Relaxed point defects in Ti2InN (P63/mmc)

Each is one defect in a periodic cell, named by the atoms that it adds and removes. Nearby atoms may have rearranged, and its site needn't be the most stable one. Unless it was free, the lattice is the bulk crystal's, which may come from another functional.

One interstitial B atom (BIn18N18Ti36, net moment 0.2 μB), relaxed in r2SCAN with the lattice free:
73
Lattice="4.6344 8.027 0 4.6344 -8.027 0 0 0 -14.0236" pbc="T T T"
N 3.097 -5.356 -14.012
N 1.549 -2.681 -14.003
N 4.64 -2.683 -14.012
N 0.005 -0.002 -14.012
N 3.092 -0.002 -14.012
N 1.549 2.671 -14.003
N 4.635 2.671 -14.012
N 3.092 5.344 -14.012
Ti 4.642 -4.466 -12.887
Ti 3.096 -1.787 -12.893
Ti 6.183 -1.777 -12.925
Ti 1.549 0.891 -12.887
Ti 4.649 0.881 -12.925
Ti 7.717 0.881 -12.925
Ti 3.09 3.561 -12.887
Ti 6.183 3.559 -12.893
Ti 4.635 6.24 -12.893
In 4.574 -6.285 -10.556
In 6.183 -3.498 -10.556
In 3.157 1.742 -10.556
In 3.085 -3.568 -10.512
In 1.549 -0.906 -10.512
In 4.636 -0.898 -10.498
In 7.73 -0.898 -10.498
In 6.183 1.781 -10.498
In 4.647 4.459 -10.512
N 1.549 2.671 -8.585
Ti 4.558 -4.418 -8.137
Ti 3.087 -1.792 -8.091
Ti 6.183 -1.775 -8.1
Ti 1.549 0.795 -8.137
Ti 4.65 0.88 -8.1
Ti 7.716 0.88 -8.1
Ti 3.173 3.609 -8.137
Ti 6.183 3.57 -8.091
Ti 4.644 6.235 -8.091
N 1.549 -2.681 -6.982
N 4.622 -2.656 -6.982
N 3.107 -0.031 -6.982
N 6.183 -0.005 -6.994
B 1.549 2.671 -7.026
N 4.668 2.672 -6.982
N 7.698 2.672 -6.982
N 3.109 5.371 -6.982
N 4.624 7.996 -6.982
Ti 4.579 -6.282 -5.855
Ti 3.087 -3.569 -5.865
Ti 6.183 -3.504 -5.855
Ti 1.549 -0.904 -5.865
Ti 4.647 -0.892 -5.863
Ti 7.719 -0.892 -5.863
Ti 3.152 1.745 -5.855
Ti 6.183 1.769 -5.863
Ti 4.644 4.458 -5.865
In 4.641 -4.466 -3.486
In 3.092 -1.789 -3.481
In 6.183 -1.784 -3.469
In 1.549 0.89 -3.486
In 4.642 0.885 -3.469
In 7.723 0.885 -3.469
In 3.09 3.561 -3.486
In 6.183 3.564 -3.481
In 4.639 6.238 -3.481
Ti 4.643 -6.245 -1.097
Ti 3.093 -3.572 -1.089
Ti 6.183 -3.578 -1.097
Ti 1.549 -0.897 -1.089
Ti 4.632 -0.9 -1.1
Ti 7.734 -0.9 -1.1
Ti 3.089 1.782 -1.097
Ti 6.183 1.786 -1.1
Ti 4.639 4.455 -1.089
N 6.183 -0.005 -0.013
